Relaxed structures from a DFT study of atomic P adsorbed on Mo/N-terminated β-Mo2N(001)

They can include metastable forms and reference structures, such as a clean host or a free molecule. Learned potentials proposed many of the starting structures, and made any amorphous part.

A slab (Mo72N36P), relaxed in rev-vdW-DF2 with the first 72 atoms held:
109
Lattice="12.0037 0 0 -3.0009 9.0027 0 0 0 25" pbc="T T F"
Mo 1.511 1.5 6
Mo 7.512 1.5 6
Mo -1.49 4.501 6
Mo 4.511 4.501 6
Mo 1.51 7.502 6
Mo 7.512 7.502 6
N 0.01 0 6.094
N 6.012 0 6.094
N 3.011 3.001 6.094
N 9.013 3.001 6.094
N 0.01 6.002 6.094
N 6.012 6.002 6.094
Mo 4.511 1.5 6.188
Mo 10.513 1.5 6.188
Mo 1.511 4.501 6.188
Mo 7.512 4.501 6.188
Mo -1.49 7.502 6.188
Mo 4.511 7.502 6.188
Mo 3.011 0 7.997
Mo 9.013 0 7.997
Mo 0.01 3.001 7.997
Mo 6.012 3.001 7.997
Mo 3.011 6.002 7.997
Mo 9.013 6.002 7.997
N 1.511 1.5 8.091
N 7.512 1.5 8.091
N -1.49 4.501 8.091
N 4.511 4.501 8.091
N 1.51 7.502 8.091
N 7.512 7.502 8.091
Mo 0.01 0 8.185
Mo 6.012 0 8.185
Mo 3.011 3.001 8.185
Mo 9.013 3.001 8.185
Mo 0.01 6.002 8.185
Mo 6.012 6.002 8.185
Mo 4.511 1.5 9.993
Mo 10.513 1.5 9.993
Mo 1.511 4.501 9.993
Mo 7.512 4.501 9.993
Mo -1.49 7.502 9.993
Mo 4.511 7.502 9.993
N 3.011 0 10.088
N 9.013 0 10.088
N 0.01 3.001 10.088
N 6.012 3.001 10.088
N 3.011 6.002 10.088
N 9.013 6.002 10.088
Mo 1.511 1.5 10.182
Mo 7.512 1.5 10.182
Mo -1.49 4.501 10.182
Mo 4.511 4.501 10.182
Mo 1.51 7.502 10.182
Mo 7.512 7.502 10.182
Mo 0.01 0 11.99
Mo 6.012 0 11.99
Mo 3.011 3.001 11.99
Mo 9.013 3.001 11.99
Mo 0.01 6.002 11.99
Mo 6.012 6.002 11.99
N 4.511 1.5 12.084
N 10.513 1.5 12.084
N 1.511 4.501 12.084
N 7.512 4.501 12.084
N -1.49 7.502 12.084
N 4.511 7.502 12.084
Mo 3.011 0 12.178
Mo 9.013 0 12.178
Mo 0.01 3.001 12.178
Mo 6.012 3.001 12.178
Mo 3.011 6.002 12.178
Mo 9.013 6.002 12.178
N 6.013 0.004 14.06
N 3.009 2.997 14.06
N 9.006 3.007 14.06
N 0.022 5.986 14.055
N 6 6.017 14.056
N -2.983 8.996 14.06
Mo 1.5 1.494 14.162
Mo 7.523 1.507 14.163
Mo 10.513 1.501 14.213
Mo -1.487 4.48 14.157
Mo 4.5 4.51 14.158
Mo -1.484 7.484 14.25
Mo 1.522 7.493 14.158
Mo 7.509 7.523 14.157
Mo 4.511 1.501 14.268
Mo 1.553 4.534 14.252
Mo 7.505 4.519 14.25
Mo 4.468 7.47 14.252
Mo 6.014 3.015 15.983
Mo 0.013 6.029 16.049
Mo 3.011 6.002 15.988
Mo 6.007 5.976 16.049
Mo 9.012 6.002 15.982
Mo 0.007 8.989 15.983
Mo 9.071 0.067 16.051
Mo 11.948 0.06 16.089
Mo -0.049 2.934 16.051
Mo 9.077 2.94 16.089
Mo 3.03 3.013 16.056
Mo 2.99 8.992 16.056
N 1.576 1.486 16.296
N 7.446 1.514 16.297
N 4.501 4.513 16.347
N -1.488 4.554 16.294
N 7.508 7.45 16.294
N 1.521 7.49 16.347
P 10.513 1.501 17.536

A slab (Mo72N36P), relaxed in rev-vdW-DF2 with the first 72 atoms held:
109
Lattice="12.0037 0 0 -3.0009 9.0027 0 0 0 25" pbc="T T F"
Mo 1.511 1.5 6
Mo 7.512 1.5 6
Mo -1.49 4.501 6
Mo 4.511 4.501 6
Mo 1.51 7.502 6
Mo 7.512 7.502 6
N 0.01 0 6.094
N 6.012 0 6.094
N 3.011 3.001 6.094
N 9.013 3.001 6.094
N 0.01 6.002 6.094
N 6.012 6.002 6.094
Mo 4.511 1.5 6.188
Mo 10.513 1.5 6.188
Mo 1.511 4.501 6.188
Mo 7.512 4.501 6.188
Mo -1.49 7.502 6.188
Mo 4.511 7.502 6.188
Mo 3.011 0 7.997
Mo 9.013 0 7.997
Mo 0.01 3.001 7.997
Mo 6.012 3.001 7.997
Mo 3.011 6.002 7.997
Mo 9.013 6.002 7.997
N 1.511 1.5 8.091
N 7.512 1.5 8.091
N -1.49 4.501 8.091
N 4.511 4.501 8.091
N 1.51 7.502 8.091
N 7.512 7.502 8.091
Mo 0.01 0 8.185
Mo 6.012 0 8.185
Mo 3.011 3.001 8.185
Mo 9.013 3.001 8.185
Mo 0.01 6.002 8.185
Mo 6.012 6.002 8.185
Mo 4.511 1.5 9.993
Mo 10.513 1.5 9.993
Mo 1.511 4.501 9.993
Mo 7.512 4.501 9.993
Mo -1.49 7.502 9.993
Mo 4.511 7.502 9.993
N 3.011 0 10.088
N 9.013 0 10.088
N 0.01 3.001 10.088
N 6.012 3.001 10.088
N 3.011 6.002 10.088
N 9.013 6.002 10.088
Mo 1.511 1.5 10.182
Mo 7.512 1.5 10.182
Mo -1.49 4.501 10.182
Mo 4.511 4.501 10.182
Mo 1.51 7.502 10.182
Mo 7.512 7.502 10.182
Mo 0.01 0 11.99
Mo 6.012 0 11.99
Mo 3.011 3.001 11.99
Mo 9.013 3.001 11.99
Mo 0.01 6.002 11.99
Mo 6.012 6.002 11.99
N 4.511 1.5 12.084
N 10.513 1.5 12.084
N 1.511 4.501 12.084
N 7.512 4.501 12.084
N -1.49 7.502 12.084
N 4.511 7.502 12.084
Mo 3.011 0 12.178
Mo 9.013 0 12.178
Mo 0.01 3.001 12.178
Mo 6.012 3.001 12.178
Mo 3.011 6.002 12.178
Mo 9.013 6.002 12.178
N 0.012 0.005 14.063
N 3.02 3.003 14.053
N 9.003 2.993 14.063
Mo 4.55 4.469 14.116
N 0.013 6 14.068
N 6.021 6.004 14.053
N 2.998 8.983 14.057
Mo 1.506 1.506 14.168
Mo 7.486 1.499 14.158
Mo -1.483 4.499 14.155
Mo 1.532 7.483 14.194
Mo 7.511 7.505 14.153
Mo 4.524 1.512 14.27
Mo 10.514 1.506 14.265
Mo 1.485 4.491 14.264
Mo 7.499 4.486 14.263
Mo -1.479 7.503 14.264
Mo 4.526 7.528 14.254
Mo 2.96 0.048 16
Mo 9.016 0.001 15.969
Mo -0.001 2.998 15.981
Mo 3.012 2.989 16.046
Mo 6.007 3.007 15.991
Mo 2.992 5.957 16.004
Mo 5.99 6.023 16.044
Mo 8.998 6.008 15.967
Mo 6.083 0.058 16.068
Mo 9.015 3.019 16.06
Mo -0.077 5.936 16.108
Mo -2.984 8.981 16.056
N 1.471 1.534 16.347
N 7.556 1.536 16.339
N 4.522 4.487 16.295
N 7.504 7.5 16.328
N 10.47 4.488 16.36
N 1.5 7.653 16.37
P 1.556 6.58 17.853
